Relaxed structures: P-3m1 TiSe2(0001) on Im-3m W(110)

5 cells of TiSe2(0001) on 8 of W(110), with [1-100] along [001]; the film is strained by +2.9% and +0.8% in the plane and −0.8% along its normal. The learned potential PET-MAD placed the film on the substrate, for up to three pairs of terminations. DFT then relaxed up to 6 Å on each side of the interface, with the rest of the substrate held and the rest of the film rigid, and the same atoms of each slab alone.

The interface (20 Se, 10 Ti and 48 W atoms), relaxed in r2SCAN+rVV10:
78
Lattice="-3.6475 -5.1584 0 5.4713 -7.7376 0 0 0 35.84" pbc="T T F"
W -0.911 -9.024 6.764
W 1.825 -9.024 6.764
W -1.823 -6.445 6.764
W 0.913 -6.445 6.764
W 3.648 -6.445 6.764
W -2.735 -3.866 6.764
W 0.001 -3.866 6.764
W -0.911 -1.287 6.764
W 0.913 -10.315 8.915
W 0.001 -7.736 8.915
W 2.737 -7.736 8.915
W -3.646 -5.157 8.915
W -0.911 -5.157 8.915
W 1.825 -5.157 8.915
W -1.823 -2.578 8.915
W 0.913 -2.578 8.915
W 1.824 -9.027 11.143
W -1.824 -6.448 11.143
W 0.912 -6.448 11.143
W 3.647 -6.448 11.143
W -2.736 -3.869 11.143
W 0 -3.869 11.143
W 2.736 -3.869 11.143
W -0.912 -1.29 11.143
W 0.905 -10.311 13.369
W 3.646 -10.311 13.375
W -0.001 -7.731 13.381
W 2.731 -7.734 13.384
W 5.468 -7.733 13.375
W -0.909 -5.16 13.37
W 1.824 -5.154 13.383
W 0.907 -2.575 13.373
W 2.729 -11.598 15.575
W 1.817 -9.009 15.609
W 4.556 -9.011 15.619
W 3.632 -6.45 15.621
W -1.832 -6.444 15.592
W 0.913 -6.439 15.636
W 0.004 -3.864 15.594
W 2.732 -3.865 15.617
W 3.648 -10.308 17.732
W 1.822 -12.884 17.795
W 0.912 -10.308 17.77
W 0.002 -7.683 17.791
W 2.735 -7.75 17.849
W -0.939 -5.138 17.759
W 1.837 -5.124 17.85
W 0.901 -2.578 17.766
Se 4.215 -8.881 19.878
Se 1.35 -6.954 20.014
Se 1.661 -3.349 20.114
Se -1.552 -4.796 20.21
Se 1.038 -10.427 20.279
Ti -0.771 -6.786 21.675
Ti 2.553 -5.209 21.682
Ti 1.893 -12.297 21.757
Ti -0.287 -3.243 21.84
Ti 2.114 -8.732 21.854
Se 0.833 -1.41 23.143
Se 3.068 -10.659 23.211
Se 0.065 -8.634 23.211
Se 3.426 -7.07 23.18
Se 0.489 -5.091 23.205
Se 0.948 -10.539 26.246
Se 4.231 -8.991 26.246
Se 1.313 -6.928 26.246
Se -1.605 -4.865 26.246
Se 1.677 -3.317 26.246
Ti 1.793 -12.45 27.743
Ti 2.158 -8.839 27.743
Ti -0.76 -6.775 27.743
Ti 2.523 -5.228 27.743
Ti -0.395 -3.164 27.743
Se 3.006 -10.725 29.237
Se 0.088 -8.662 29.237
Se 3.371 -7.114 29.237
Se 0.453 -5.051 29.237
Se 0.818 -1.44 29.237

The strained slab of P-3m1 TiSe2(0001) alone (20 Se and 10 Ti atoms), relaxed in r2SCAN+rVV10:
30
Lattice="-3.6475 -5.1584 0 5.4713 -7.7376 0 0 0 22.4" pbc="T T F"
Se 0.965 -10.479 6.704
Se 4.248 -8.931 6.704
Se 1.33 -6.867 6.704
Se -1.588 -4.804 6.703
Se 1.694 -3.256 6.704
Ti 1.799 -12.352 8.201
Ti 2.163 -8.739 8.2
Ti -0.757 -6.677 8.201
Ti 2.532 -5.132 8.2
Ti -0.388 -3.069 8.2
Se 3.02 -10.661 9.689
Se 0.102 -8.597 9.69
Se 3.385 -7.049 9.691
Se 0.467 -4.986 9.69
Se 0.832 -1.375 9.691
Se 0.944 -10.492 12.666
Se 4.226 -8.944 12.666
Se 1.308 -6.881 12.666
Se -1.61 -4.817 12.666
Se 1.673 -3.27 12.666
Ti 1.789 -12.402 14.163
Ti 2.154 -8.791 14.163
Ti -0.764 -6.728 14.163
Ti 2.518 -5.181 14.163
Ti -0.4 -3.117 14.163
Se 3.002 -10.678 15.656
Se 0.084 -8.614 15.656
Se 3.366 -7.067 15.656
Se 0.448 -5.003 15.656
Se 0.813 -1.393 15.656
